Relaxed point defects in ZnAu2O4 (I41/amd)

Each is one defect in a periodic cell, named by the atoms that it adds and removes. Nearby atoms may have rearranged, and its site needn't be the most stable one. Unless it was free, the lattice is the bulk crystal's, which may come from another functional.

One interstitial O atom (Au20O41Zn10, charge -2), relaxed in r2SCAN:
71
Lattice="8.7718 2.9239 -5.7966 -2.9239 8.7718 -5.7966 8.7718 2.9239 5.7966" pbc="T T T"
Zn 5.789 10.24 -10.089
O 5.869 8.569 -9.083
Au 7.322 7.26 -8.624
O 8.737 11.94 -8.378
Zn 2.98 10.174 -7.317
Zn 8.995 10.154 -7.069
O 1.36 10.092 -6.3
O 7.169 10.196 -6.275
O 4.562 10.214 -6.233
Au 11.712 11.664 -6.204
O 7.167 4.363 -5.889
Au 5.879 11.664 -5.877
O 10.294 13.107 -5.774
Au 0.057 8.684 -5.716
Au 5.835 8.755 -5.738
Au 5.827 5.863 -5.62
Au 11.614 8.635 -5.644
O 9.812 9.454 -5.369
O 1.351 7.231 -5.251
O 10.519 7.071 -5.195
O -1.294 7.279 -5.249
O 4.511 7.326 -5.225
O 7.127 7.336 -5.228
O 12.832 13.049 -5.159
Zn 8.852 7.627 -4.371
O 2.916 9.268 -3.766
Zn 2.739 7.365 -3.741
O 2.919 5.475 -3.51
O 8.772 3.166 -3.35
O 2.974 2.918 -3.258
O 8.728 5.832 -3.288
O 14.611 8.864 -3.165
O 8.729 11.579 -3.125
Au 1.483 4.25 -2.89
Au 4.402 4.297 -2.92
Au 7.317 4.459 -2.912
Au 10.212 4.493 -2.912
O 8.694 8.903 -2.864
Au 13.151 10.213 -2.92
Au 4.344 10.368 -2.934
Au 10.193 10.246 -2.791
Au 7.25 10.274 -2.71
O 11.698 11.565 -2.701
O 5.916 3.068 -2.505
O 0.051 5.613 -2.52
O 5.796 5.705 -2.53
O 11.674 8.926 -2.502
O -0.012 3.012 -2.383
O 11.665 5.771 -2.421
O 5.747 8.985 -2.404
O 5.804 11.612 -2.369
O 2.042 7.634 -1.802
Zn 5.82 7.285 -1.403
Zn 11.699 7.374 -1.344
O 1.668 1.381 -0.276
O 4.187 7.209 -0.323
O 7.432 7.276 -0.284
O 10.098 7.297 -0.263
O 13.337 7.318 -0.334
Au 3.05 2.809 -0.016
Au 8.786 5.819 0.005
O 4.382 4.341 0.116
Au 14.584 5.799 0.066
Au 8.773 8.731 0.152
O 7.475 4.357 0.309
O 10.116 4.351 0.327
Zn 11.774 4.263 1.359
Zn 5.849 4.46 1.36
O 5.828 2.95 2.572
Au 4.345 1.593 2.815
Zn 8.745 4.395 4.592

One interstitial O atom (Au20O41Zn10, charge -1, atomic moments summing to 0.9 μB), loosely relaxed in r2SCAN:
71
Lattice="8.7718 2.9239 -5.7966 -2.9239 8.7718 -5.7966 8.7718 2.9239 5.7966" pbc="T T T"
Zn 5.81 10.223 -10.078
O 5.864 8.584 -9.029
Au 7.32 7.271 -8.613
O 8.736 11.892 -8.414
Zn 2.947 10.156 -7.242
Zn 8.937 10.229 -7.172
O 7.18 10.204 -6.255
O 1.308 10.162 -6.238
O 4.56 10.211 -6.192
Au 11.764 11.721 -6.196
O 7.184 4.376 -5.884
Au 5.882 11.665 -5.844
O 10.309 13.131 -5.783
Au 5.827 5.855 -5.65
Au 0.017 8.722 -5.721
Au 5.849 8.756 -5.748
Au 11.671 8.71 -5.62
O 10.017 9.775 -5.516
O 1.336 7.265 -5.328
O 4.51 7.326 -5.276
O 7.144 7.312 -5.287
O 10.471 7.195 -5.189
O 12.844 13.077 -5.137
Zn 8.779 7.374 -4.27
Zn 2.809 7.328 -3.931
O 2.917 9.208 -3.708
O 2.914 5.485 -3.51
O 2.945 2.921 -3.265
O 8.754 3.09 -3.234
O 8.705 5.755 -3.159
O 14.617 8.872 -3.156
O 8.743 11.559 -3.169
O 8.716 8.894 -3.049
Au 1.471 4.264 -2.897
Au 4.376 4.283 -2.913
Au 10.198 4.431 -2.872
Au 13.153 10.213 -2.889
Au 4.356 10.331 -2.922
Au 7.283 4.386 -2.847
Au 7.266 10.246 -2.778
Au 10.204 10.226 -2.842
O 11.687 11.549 -2.636
O 5.86 3.03 -2.47
O 0.048 5.632 -2.51
O 5.785 5.672 -2.524
O 11.655 5.734 -2.453
O 5.773 8.945 -2.471
O 11.68 8.907 -2.523
O 5.82 11.563 -2.355
O 2.056 7.686 -1.758
Zn 5.845 7.272 -1.423
Zn 11.698 7.344 -1.372
O 4.242 7.254 -0.298
O 7.437 7.279 -0.289
O 10.089 7.304 -0.3
O 13.332 7.315 -0.349
O 1.618 1.428 -0.216
Au 2.985 2.873 0.028
Au 8.789 5.824 0.02
Au 14.595 5.822 0.073
Au 8.769 8.747 0.101
O 4.343 4.365 0.197
O 10.119 4.354 0.332
O 7.485 4.355 0.354
O 7.46 10.208 0.497
Zn 11.786 4.27 1.348
Zn 5.86 4.442 1.403
O 5.829 2.911 2.596
Au 4.345 1.559 2.817
O 8.759 5.944 3.401
Zn 8.742 4.388 4.55

One interstitial Zn atom (Au20O40Zn11, charge +1, atomic moments summing to 0.9 μB), loosely relaxed in r2SCAN:
71
Lattice="8.7718 2.9239 -5.7966 -2.9239 8.7718 -5.7966 8.7718 2.9239 5.7966" pbc="T T T"
Zn 5.843 10.226 -10.136
O 5.877 8.608 -9.055
O 8.774 11.883 -8.566
Zn 8.774 10.235 -7.718
Zn 2.949 10.264 -7.179
O 7.277 10.239 -6.264
O 10.276 10.229 -6.259
O 4.578 10.25 -6.119
O 7.177 4.393 -6.034
Au 5.849 5.855 -5.757
Au 0 8.776 -5.805
Au 5.886 8.777 -5.815
Au 11.653 8.762 -5.794
Au 5.895 11.71 -5.806
Au 11.665 11.686 -5.799
O 1.326 7.315 -5.454
O 7.207 7.306 -5.5
O 10.327 7.294 -5.483
O 10.341 13.154 -5.486
O 4.558 7.356 -5.423
O 12.991 13.108 -5.408
Zn 8.775 10.235 -5.016
Zn 2.936 7.314 -4.351
Zn 8.758 7.188 -4.336
O 8.751 8.961 -3.444
O 8.749 11.51 -3.443
O 2.901 8.939 -3.272
O 8.775 3.055 -3.206
O 2.924 5.722 -3.208
O 14.618 8.862 -3.196
O 2.958 3.037 -3.107
O 8.745 5.739 -3.105
Au 1.482 4.352 -2.931
Au 10.219 4.422 -2.93
Au 4.395 4.399 -2.843
Au 7.306 4.379 -2.841
O 0.002 5.66 -2.762
Au 4.348 10.246 -2.819
Au 7.237 10.232 -2.791
Au 10.292 10.237 -2.779
Au 13.196 10.224 -2.808
O 11.683 5.763 -2.639
O 5.846 3.06 -2.524
O 5.854 5.72 -2.527
O 5.768 8.906 -2.417
O 11.768 8.925 -2.35
O 5.78 11.545 -2.359
O 11.779 11.56 -2.399
Zn 5.826 7.282 -1.378
Zn 11.74 7.254 -1.397
O 1.596 1.467 -0.335
O 4.248 1.473 -0.324
O 4.207 7.292 -0.3
O 7.445 7.31 -0.316
O 10.099 7.311 -0.342
O 13.298 7.298 -0.241
Au 2.913 2.926 0.002
Au 14.623 5.837 0.049
Au 8.781 5.854 -0.001
Au 8.775 8.776 -0.008
O 10.142 4.413 0.299
O 7.449 10.237 0.345
O 4.214 4.415 0.372
O 7.483 4.362 0.368
Zn 5.851 4.391 1.437
Zn 11.698 4.512 1.459
O 5.854 2.835 2.595
Au 4.387 1.521 2.822
Au 7.313 7.251 2.824
O 8.79 5.933 3.155
Zn 8.734 4.446 4.399

One interstitial Au atom (Au21O40Zn10, charge +1), relaxed in r2SCAN:
71
Lattice="8.7718 2.9239 -5.7966 -2.9239 8.7718 -5.7966 8.7718 2.9239 5.7966" pbc="T T T"
Zn 5.852 10.221 -10.099
O 5.85 8.583 -9.061
O 8.755 11.891 -8.447
Zn 8.58 10.208 -7.624
Zn 2.936 10.332 -7.123
O 10.477 10.201 -6.621
O 7.142 10.231 -6.285
O 7.175 4.353 -6.052
O 1.396 10.171 -5.958
O 4.532 10.244 -6.038
Au 11.742 11.651 -5.896
Au 5.844 5.818 -5.772
Au 5.849 8.759 -5.821
Au 5.872 11.694 -5.776
O 10.42 7.253 -5.711
Au 0.008 8.739 -5.691
O 7.188 7.285 -5.548
O 10.379 13.073 -5.467
O 4.545 7.303 -5.423
O 13.002 13.092 -5.367
O 1.3 7.275 -5.307
Au 9.331 9.713 -4.993
Zn 8.836 7.132 -4.555
Zn 2.961 7.325 -4.309
O 2.929 5.66 -3.302
O 2.958 3.018 -3.193
O 8.791 3.076 -3.226
O 8.762 5.761 -3.229
O 2.93 8.944 -3.228
O 14.564 8.87 -3.191
O 8.758 8.997 -3.125
Au 1.471 4.328 -2.962
Au 4.402 4.37 -2.914
Au 7.32 4.397 -2.897
Au 10.228 4.44 -2.927
Au 13.16 4.43 -2.911
Au 4.378 10.273 -2.87
O 8.782 11.69 -2.898
Au 13.153 10.234 -2.796
O -0.017 5.645 -2.743
Au 7.293 10.33 -2.745
O 5.855 5.719 -2.615
O 11.696 5.771 -2.619
O 5.858 8.953 -2.588
O 5.876 3.062 -2.539
Au 10.252 10.328 -2.516
O 5.809 11.608 -2.471
O 11.694 8.97 -2.295
O 11.761 11.582 -2.289
Zn 5.942 7.323 -1.532
Zn 11.729 7.26 -1.374
O 4.324 7.292 -0.451
O 1.626 1.443 -0.283
O 7.472 7.278 -0.35
O 10.109 7.293 -0.315
Au 3.038 5.793 -0.229
O 13.3 7.256 -0.243
Au 2.99 2.877 -0.028
Au 8.804 5.827 0.023
Au 8.776 8.74 0.047
Au 14.624 5.794 0.062
O 4.321 4.357 0.264
O 7.489 4.374 0.416
O 10.149 4.367 0.351
O 7.438 10.202 0.375
Zn 11.73 4.333 1.506
Zn 5.859 4.388 1.461
O 5.845 2.836 2.634
Au 7.293 7.237 2.845
O 8.775 5.929 3.192
Zn 8.778 4.431 4.429

O in place of one Zn atom (Au20O41Zn9, charge -2), loosely relaxed in r2SCAN:
70
Lattice="8.7718 2.9239 -5.7966 -2.9239 8.7718 -5.7966 8.7718 2.9239 5.7966" pbc="T T T"
Zn 5.836 10.214 -10.188
O 5.884 8.617 -9.082
O 8.881 11.699 -8.406
Zn 2.919 10.258 -7.265
Zn 8.81 10.206 -7.163
O 7.111 4.378 -6.187
O 7.154 10.245 -6.157
O 1.377 10.182 -6.09
O 10.448 10.203 -6.135
O 4.468 10.326 -6.096
Au 5.741 5.834 -5.873
Au 5.775 8.783 -5.855
Au 0.002 8.771 -5.796
Au 11.756 11.677 -5.844
O 1.32 7.306 -5.466
O 4.423 7.32 -5.526
O 7.139 7.294 -5.509
O 10.479 7.325 -5.526
O 10.376 13.102 -5.511
O 13.053 13.174 -5.545
Zn 2.899 7.313 -4.343
O 7.528 7.297 -4.226
O 2.906 3.07 -3.272
O 8.765 2.937 -3.169
O 2.913 5.733 -3.211
O 2.983 8.897 -3.221
O 14.641 8.88 -3.222
O 8.813 11.673 -3.174
O 8.829 5.555 -3.037
O 8.823 9.052 -3.047
Au 7.325 4.305 -2.88
Au 1.46 4.392 -2.886
Au 4.378 4.378 -2.932
Au 1.49 10.183 -2.896
Au 13.19 10.24 -2.919
Au 4.406 10.281 -2.912
Au 7.348 10.337 -2.87
Au 10.258 4.244 -2.836
Au 10.275 10.334 -2.849
O 5.783 2.992 -2.691
O 11.816 11.651 -2.654
O 5.863 5.652 -2.565
O 5.886 8.999 -2.569
O 5.817 11.665 -2.636
O 11.692 5.61 -2.538
O -0.006 5.708 -2.535
O 11.708 8.958 -2.527
Zn 5.93 7.328 -1.591
Zn 11.629 7.277 -1.558
O 13.202 7.221 -0.377
O 4.356 7.344 -0.392
O 1.615 1.475 -0.33
O 7.438 7.311 -0.332
O 10.116 7.327 -0.321
Au 14.589 5.821 -0.056
Au 2.973 2.927 -0.019
Au 8.779 2.952 -0.006
Au 3.022 5.832 -0.045
Au 8.788 5.866 -0.007
Au 8.767 8.774 -0.013
O 4.343 4.36 0.274
O 7.461 4.411 0.336
O 10.126 4.405 0.308
O 7.43 10.234 0.3
Zn 11.722 4.404 1.409
Zn 5.876 4.372 1.45
O 5.829 2.799 2.576
Au 7.324 7.295 2.898
O 8.782 5.979 3.253
Zn 8.766 4.396 4.402

O in place of one Zn atom (Au20O41Zn9, charge -1, atomic moments summing to 0.9 μB), loosely relaxed in r2SCAN:
70
Lattice="8.7718 2.9239 -5.7966 -2.9239 8.7718 -5.7966 8.7718 2.9239 5.7966" pbc="T T T"
Zn 5.838 10.228 -10.178
O 5.88 8.626 -9.074
O 8.863 11.725 -8.413
Zn 2.891 10.241 -7.293
Zn 8.816 10.207 -7.205
O 7.116 4.38 -6.201
O 7.153 10.237 -6.176
O 4.495 10.273 -6.156
O 1.378 10.185 -6.092
O 10.425 10.21 -6.136
Au 5.768 5.821 -5.896
Au 5.792 8.798 -5.881
Au 0.006 8.77 -5.797
Au 11.733 11.683 -5.832
O 1.327 7.306 -5.472
O 4.46 7.317 -5.541
O 7.118 7.301 -5.504
O 10.454 7.315 -5.544
O 10.364 13.121 -5.503
O 13.034 13.178 -5.521
Zn 2.907 7.311 -4.357
O 7.497 7.298 -4.204
O 2.927 3.078 -3.277
O 8.775 2.97 -3.17
O 2.929 5.731 -3.228
O 2.981 8.895 -3.241
O 14.641 8.88 -3.222
O 8.802 11.645 -3.166
O 8.831 5.598 -3.009
O 8.817 9.011 -3.012
Au 7.334 4.331 -2.867
Au 1.47 4.394 -2.897
Au 4.393 4.388 -2.929
Au 1.494 10.19 -2.905
Au 13.187 10.239 -2.936
Au 4.411 10.261 -2.909
Au 7.344 10.306 -2.852
Au 10.266 10.309 -2.856
Au 10.264 4.28 -2.835
O 5.807 3.008 -2.678
O 11.79 11.632 -2.675
O -0.001 5.707 -2.557
O 5.873 5.679 -2.556
O 5.885 8.964 -2.553
O 5.824 11.64 -2.623
O 11.709 5.629 -2.522
O 11.71 8.954 -2.544
Zn 11.616 7.297 -1.554
Zn 5.906 7.321 -1.508
O 4.329 7.346 -0.351
O 13.238 7.278 -0.409
O 1.615 1.469 -0.326
O 7.443 7.306 -0.301
O 10.121 7.321 -0.306
Au 2.966 2.927 -0.023
Au 8.776 2.946 -0.006
Au 2.994 5.831 -0.039
Au 14.588 5.823 -0.047
Au 8.79 5.86 0.005
Au 8.771 8.773 0.001
O 4.328 4.367 0.268
O 7.46 4.4 0.336
O 10.118 4.388 0.328
O 7.433 10.233 0.31
Zn 5.863 4.373 1.443
Zn 11.719 4.391 1.433
O 5.848 2.788 2.562
Au 7.327 7.297 2.882
O 8.787 5.983 3.244
Zn 8.788 4.397 4.383

O in place of one Zn atom (Au20O41Zn9, charge +1, atomic moments summing to 0.9 μB), loosely relaxed in r2SCAN:
70
Lattice="8.7718 2.9239 -5.7966 -2.9239 8.7718 -5.7966 8.7718 2.9239 5.7966" pbc="T T T"
Zn 5.841 10.208 -10.122
O 5.842 8.628 -8.978
Au 7.304 7.302 -8.686
Au 10.224 13.139 -8.67
O 8.784 11.79 -8.316
Zn 2.923 10.216 -7.286
Zn 8.772 10.172 -7.169
O 10.458 10.197 -6.186
O 4.524 10.256 -6.184
O 7.119 4.394 -6.102
O 1.378 10.178 -6.088
O 7.163 10.218 -6.059
Au 5.743 5.817 -5.765
Au 0 8.764 -5.768
Au 11.722 11.698 -5.803
O 10.598 7.317 -5.656
Au 5.778 8.793 -5.729
O 4.432 7.318 -5.475
O 8.262 7.265 -5.529
O 10.353 13.121 -5.505
O 1.307 7.302 -5.434
O 12.999 13.179 -5.411
O 6.994 7.284 -5.133
Zn 2.88 7.323 -4.298
O 2.926 3.064 -3.235
O 2.92 5.711 -3.221
O 2.938 8.914 -3.193
O 14.617 8.889 -3.183
O 8.763 2.983 -3.141
O 8.782 5.621 -3.14
O 8.734 9.003 -3.139
O 8.769 11.637 -3.137
Au 7.319 4.344 -2.863
Au 1.459 4.383 -2.902
Au 4.39 4.388 -2.926
Au 13.147 10.219 -2.909
Au 4.38 10.261 -2.863
Au 10.21 10.265 -2.891
Au 10.223 4.322 -2.842
Au 7.3 10.306 -2.824
O 11.662 8.903 -2.654
O 5.826 3.038 -2.614
O -0.008 5.713 -2.58
O 5.864 5.708 -2.614
O 11.669 5.677 -2.586
O 11.701 11.563 -2.63
O 5.855 8.95 -2.545
O 5.816 11.609 -2.507
Zn 5.916 7.307 -1.503
Zn 11.612 7.312 -1.541
O 13.268 7.284 -0.484
O 1.651 1.498 -0.325
O 7.445 7.303 -0.309
O 10.111 7.323 -0.296
O 4.326 7.355 -0.333
Au 3.052 2.917 -0.068
Au 3.07 5.851 -0.093
Au 8.777 2.939 0.004
Au 14.584 5.829 -0.035
Au 8.785 5.855 0.008
Au 8.762 8.767 0.011
O 4.406 4.379 0.22
O 7.453 4.396 0.316
O 7.433 10.238 0.34
O 10.103 4.388 0.35
Zn 11.706 4.392 1.446
Zn 5.893 4.383 1.481
O 5.824 2.786 2.582
O 8.77 5.974 3.213
Zn 8.766 4.457 4.437

O in place of one Au atom (Au19O41Zn10, charge +1), loosely relaxed in r2SCAN:
70
Lattice="8.7718 2.9239 -5.7966 -2.9239 8.7718 -5.7966 8.7718 2.9239 5.7966" pbc="T T T"
Zn 5.865 10.204 -10.171
O 5.839 8.646 -8.98
Au 7.297 7.307 -8.661
O 8.783 11.835 -8.456
Zn 2.859 10.295 -7.312
Zn 8.835 10.3 -7.317
O 5.843 11.263 -6.417
O 7.165 4.381 -6.165
O 4.685 10.338 -6.182
O 7 10.348 -6.182
O 1.36 10.192 -6.097
O 10.336 10.222 -6.106
Au 5.855 5.836 -5.773
Au 0.028 8.697 -5.804
Au 11.678 8.749 -5.788
Au 11.681 11.68 -5.776
Au 5.849 8.78 -5.725
O 1.331 7.213 -5.456
O 10.371 7.265 -5.464
O 13.017 13.134 -5.459
O 4.56 7.311 -5.362
O 7.149 7.32 -5.371
O 10.391 13.152 -5.383
Zn 2.9 7.284 -4.32
Zn 8.804 7.312 -4.325
O 8.779 3.113 -3.381
O 2.91 3.086 -3.251
O 8.783 8.94 -3.265
O 2.931 8.952 -3.32
O 8.774 11.572 -3.254
O 2.912 5.726 -3.158
O 8.775 5.73 -3.207
O 14.613 8.923 -3.245
Au 1.45 4.389 -2.853
Au 4.379 4.393 -2.891
Au 7.316 4.394 -2.931
Au 10.238 4.396 -2.934
Au 4.398 10.249 -2.91
Au 7.313 10.248 -2.906
Au 13.152 10.229 -2.859
Au 10.235 10.251 -2.874
O 5.853 3.057 -2.654
O -0.021 5.694 -2.455
O 5.851 5.685 -2.506
O 11.697 5.693 -2.511
O 5.856 8.916 -2.539
O 11.683 8.913 -2.506
O 11.706 11.549 -2.466
O 5.855 11.557 -2.55
Zn 5.872 7.31 -1.411
Zn 11.664 7.297 -1.404
O 4.221 7.293 -0.355
O 1.637 1.403 -0.344
O 7.472 7.184 -0.303
O 10.073 7.169 -0.288
O 13.307 7.307 -0.343
Au 2.938 2.882 0.015
Au 8.763 5.627 -0.017
Au 14.623 5.836 0.002
Au 8.78 8.653 0.026
O 7.328 4.386 0.138
O 10.184 4.37 0.154
O 7.473 10.152 0.319
O 4.226 4.371 0.374
Zn 5.908 4.413 1.396
Zn 11.615 4.407 1.399
O 5.864 2.809 2.546
Au 4.4 1.488 2.872
O 8.764 5.978 3.246
Zn 8.797 4.376 4.365

O in place of one Au atom (Au19O41Zn10, charge -3), loosely relaxed in r2SCAN:
70
Lattice="8.7718 2.9239 -5.7966 -2.9239 8.7718 -5.7966 8.7718 2.9239 5.7966" pbc="T T T"
Zn 5.885 10.191 -10.166
O 5.841 8.642 -8.992
Au 7.291 7.304 -8.618
O 8.796 11.821 -8.495
Zn 2.973 10.342 -7.267
Zn 8.732 10.34 -7.267
O 5.917 11.256 -6.73
O 4.703 10.395 -6.307
O 7.173 4.325 -6.191
O 7.01 10.435 -6.246
O 1.392 10.195 -6.149
O 10.305 10.234 -6.118
Au 0.05 8.684 -5.843
Au 11.66 8.765 -5.754
Au 11.666 11.674 -5.774
Au 5.846 5.782 -5.728
Au 5.828 8.803 -5.687
O 13.031 13.101 -5.463
O 1.359 7.197 -5.446
O 10.359 7.282 -5.427
O 10.372 13.138 -5.386
O 4.545 7.224 -5.28
O 7.139 7.251 -5.313
Zn 2.91 7.224 -4.298
Zn 8.774 7.305 -4.338
O 8.774 3.179 -3.577
O 2.925 8.921 -3.325
O 8.778 8.915 -3.25
O 8.762 11.564 -3.317
O 2.905 3.055 -3.167
O 8.786 5.747 -3.199
O 14.62 8.89 -3.18
O 2.884 5.727 -3.061
Au 7.311 4.412 -2.959
Au 10.245 4.403 -2.96
Au 4.371 4.392 -2.86
Au 4.394 10.234 -2.944
Au 7.31 10.239 -2.932
Au 1.438 4.374 -2.789
Au 13.153 10.22 -2.806
Au 10.225 10.256 -2.848
O 5.849 3.052 -2.704
O 5.846 11.561 -2.609
O 5.836 5.716 -2.521
O 11.709 5.723 -2.548
O 5.853 8.913 -2.502
O -0.024 5.708 -2.418
O 11.674 8.912 -2.421
O 11.706 11.562 -2.431
Zn 5.884 7.293 -1.379
Zn 11.638 7.26 -1.36
O 1.676 1.399 -0.445
O 13.284 7.235 -0.314
O 4.217 7.298 -0.344
O 7.41 7.236 -0.207
O 10.14 7.22 -0.152
Au 2.956 2.895 0.011
Au 8.766 5.682 0.004
Au 14.626 5.797 -0.007
O 7.299 4.406 0.064
O 10.232 4.41 0.104
Au 8.781 8.656 0.056
O 7.446 10.143 0.274
O 4.218 4.413 0.441
Zn 5.973 4.45 1.357
Zn 11.567 4.441 1.387
O 5.878 2.815 2.496
Au 4.407 1.492 2.845
O 8.746 5.973 3.327
Zn 8.794 4.328 4.367

O in place of one Au atom (Au19O41Zn10, charge -2, atomic moments summing to 0.9 μB), loosely relaxed in r2SCAN:
70
Lattice="8.7718 2.9239 -5.7966 -2.9239 8.7718 -5.7966 8.7718 2.9239 5.7966" pbc="T T T"
Zn 5.879 10.205 -10.163
O 5.831 8.646 -8.986
Au 7.279 7.307 -8.624
O 8.795 11.82 -8.479
Zn 2.979 10.343 -7.267
Zn 8.71 10.322 -7.258
O 5.855 11.266 -6.634
O 7.183 4.317 -6.163
O 4.685 10.403 -6.246
O 6.992 10.419 -6.237
O 10.314 10.204 -6.137
Au 0.047 8.724 -5.828
Au 11.661 8.733 -5.772
Au 11.669 11.653 -5.779
Au 5.856 5.765 -5.732
Au 5.838 8.76 -5.684
O 1.352 7.256 -5.462
O 13.027 13.085 -5.453
O 7.181 7.19 -5.357
O 10.364 7.245 -5.439
O 10.374 13.12 -5.407
O 4.523 7.168 -5.331
Zn 2.912 7.24 -4.31
Zn 8.777 7.272 -4.324
O 8.783 3.164 -3.507
O 2.938 8.93 -3.317
O 8.793 8.921 -3.279
O 8.775 11.562 -3.316
O 2.905 3.055 -3.181
O 14.596 8.9 -3.176
O 2.888 5.723 -3.09
O 8.793 5.74 -3.148
Au 4.372 4.393 -2.874
Au 7.319 4.408 -2.928
Au 10.252 4.398 -2.927
Au 4.41 10.239 -2.941
Au 7.315 10.236 -2.941
Au 10.236 10.255 -2.874
Au 1.437 4.378 -2.814
Au 13.145 10.233 -2.814
O 5.854 3.058 -2.698
O 11.714 5.722 -2.554
O 5.865 11.561 -2.592
O 5.844 5.715 -2.532
O 5.861 8.91 -2.509
O 11.694 11.571 -2.45
O -0.034 5.705 -2.444
O 11.68 8.915 -2.449
Zn 5.885 7.287 -1.373
Zn 11.649 7.263 -1.364
O 1.658 1.416 -0.407
O 4.312 1.443 -0.337
O 13.297 7.237 -0.319
O 4.216 7.265 -0.335
O 7.413 7.272 -0.2
O 10.134 7.254 -0.174
Au 2.951 2.888 0.013
Au 8.763 5.714 0.005
Au 14.629 5.783 -0.007
Au 8.783 8.698 0.041
O 10.231 4.438 0.08
O 7.28 4.454 0.058
O 7.463 10.206 0.291
O 4.218 4.374 0.427
Zn 5.974 4.445 1.366
Zn 11.566 4.439 1.36
O 5.876 2.805 2.504
Au 4.406 1.486 2.851
O 8.741 5.981 3.299
Zn 8.787 4.354 4.356

Zn in place of one O atom (Au20O39Zn11, charge +2), relaxed in r2SCAN:
70
Lattice="8.7718 2.9239 -5.7966 -2.9239 8.7718 -5.7966 8.7718 2.9239 5.7966" pbc="T T T"
Zn 5.856 10.179 -10.112
O 5.901 8.666 -8.881
Au 7.342 7.298 -8.532
O 8.728 11.838 -8.517
O 8.789 8.457 -7.66
Zn 2.9 10.249 -7.333
Zn 8.771 10.429 -7.237
O 4.492 10.265 -6.211
O 7.182 4.376 -6.051
O 7.154 10.2 -6.095
O 10.356 10.184 -6.049
Au 5.825 5.84 -5.756
Au 0.011 8.708 -5.78
Au 5.744 8.772 -5.785
Au 5.836 11.677 -5.727
Au 11.687 11.669 -5.734
Zn 8.775 7.988 -5.581
O 4.444 7.277 -5.485
O 1.315 7.221 -5.441
O 10.366 13.129 -5.414
O 13.024 13.124 -5.411
O 7.036 7.343 -5.227
O 10.493 7.283 -5.218
Zn 2.899 7.288 -4.295
O 8.782 8.727 -3.476
O 2.893 3.166 -3.432
O 14.694 9.028 -3.447
O 8.772 3.019 -3.16
O 2.876 8.928 -3.237
O 8.78 11.428 -3.245
O 2.904 5.74 -3.097
Au 4.397 4.403 -2.95
Au 7.405 4.387 -2.865
Au 10.09 4.443 -2.89
Au 13.106 4.411 -2.936
Au 7.312 10.109 -2.943
Au 10.253 10.113 -2.947
Au 4.364 10.214 -2.879
Au 13.197 10.24 -2.919
O 5.842 3.042 -2.723
Au 1.471 4.369 -2.731
O 11.778 8.841 -2.7
O 5.886 5.687 -2.573
O 11.63 5.736 -2.638
Zn 8.804 6.889 -2.631
O 5.799 8.84 -2.648
O 5.899 11.455 -2.5
O 11.658 11.453 -2.485
Zn 5.701 7.28 -1.515
Zn 11.873 7.297 -1.533
O 7.569 7.242 -0.826
O 10.014 7.256 -0.826
O 4.216 1.411 -0.44
O 4.261 7.311 -0.287
O 13.317 7.284 -0.305
O 1.604 1.412 -0.249
Au 8.787 8.716 -0.133
Au 2.955 2.878 0.007
Au 8.794 5.805 -0.024
Au 2.992 5.816 0.052
Au 14.631 5.82 0.051
O 4.317 4.338 0.286
O 7.509 10.141 0.449
O 7.486 4.388 0.463
O 10.064 4.36 0.516
Zn 11.723 4.326 1.546
Zn 5.841 4.353 1.502
O 5.831 2.807 2.666
O 8.79 5.945 3.382
Zn 8.782 4.279 4.421

Zn in place of one O atom (Au20O39Zn11, charge -2, atomic moments summing to 1.9 μB), loosely relaxed in r2SCAN:
70
Lattice="8.7718 2.9239 -5.7966 -2.9239 8.7718 -5.7966 8.7718 2.9239 5.7966" pbc="T T T"
Zn 5.849 10.417 -10
O 5.867 8.7 -9.044
O 8.801 11.772 -8.471
Zn 2.862 10.292 -7.312
Zn 8.822 10.335 -7.29
O 4.446 10.24 -6.156
O 7.139 10.179 -6.232
O 7.14 4.391 -6.127
O 1.367 10.155 -6.043
O 10.37 10.197 -6.038
Au 5.752 8.773 -5.88
Au 5.791 5.836 -5.776
O 10.426 7.283 -5.733
Au -0.014 8.73 -5.73
Au 5.837 11.63 -5.711
Au 11.693 11.68 -5.662
O 7.094 7.328 -5.6
O 4.434 7.301 -5.472
O 10.36 13.131 -5.387
O 13.029 13.143 -5.361
O 1.282 7.274 -5.309
Zn 8.794 7.65 -4.943
Zn 2.911 7.327 -4.251
O 8.74 3.353 -3.371
O 14.634 8.961 -3.362
O 2.889 3.032 -3.272
O 8.831 8.64 -3.284
O 2.878 5.721 -3.16
O 8.825 11.404 -3.197
O 2.882 8.863 -3.074
Au 10.138 4.786 -3.041
Au -1.455 4.412 -2.914
Au 1.438 4.362 -2.895
Au 4.349 4.355 -2.876
Au 7.328 4.753 -2.948
Au 7.287 10.123 -2.895
Au 10.29 10.104 -2.858
Au 13.195 10.262 -2.901
Au 13.115 4.376 -2.832
Au 4.326 10.228 -2.823
O 5.731 2.964 -2.702
O 11.799 5.853 -2.671
O 5.73 8.841 -2.615
O 11.834 8.847 -2.576
O 5.665 5.805 -2.548
O 5.813 11.52 -2.518
O 11.686 11.506 -2.471
O 0.007 5.671 -2.403
Zn 8.743 6.813 -2.363
Zn 5.67 7.35 -1.408
Zn 11.847 7.298 -1.419
O 7.508 7.331 -0.725
O 10.025 7.342 -0.699
O 1.64 1.423 -0.456
O 13.258 7.276 -0.15
Au 2.979 2.866 -0.079
O 4.297 7.325 -0.09
Au 8.746 8.781 -0.069
Au 2.984 5.832 -0.005
Au 8.789 5.787 0.127
Au 14.623 5.828 0.108
O 4.304 4.344 0.287
O 7.41 10.216 0.411
O 10.114 4.237 0.542
O 7.468 4.269 0.59
Zn 5.796 4.308 1.527
Zn 11.727 4.271 1.581
O 5.811 2.827 2.755
O 8.738 5.964 3.251
Zn 8.735 4.35 4.342
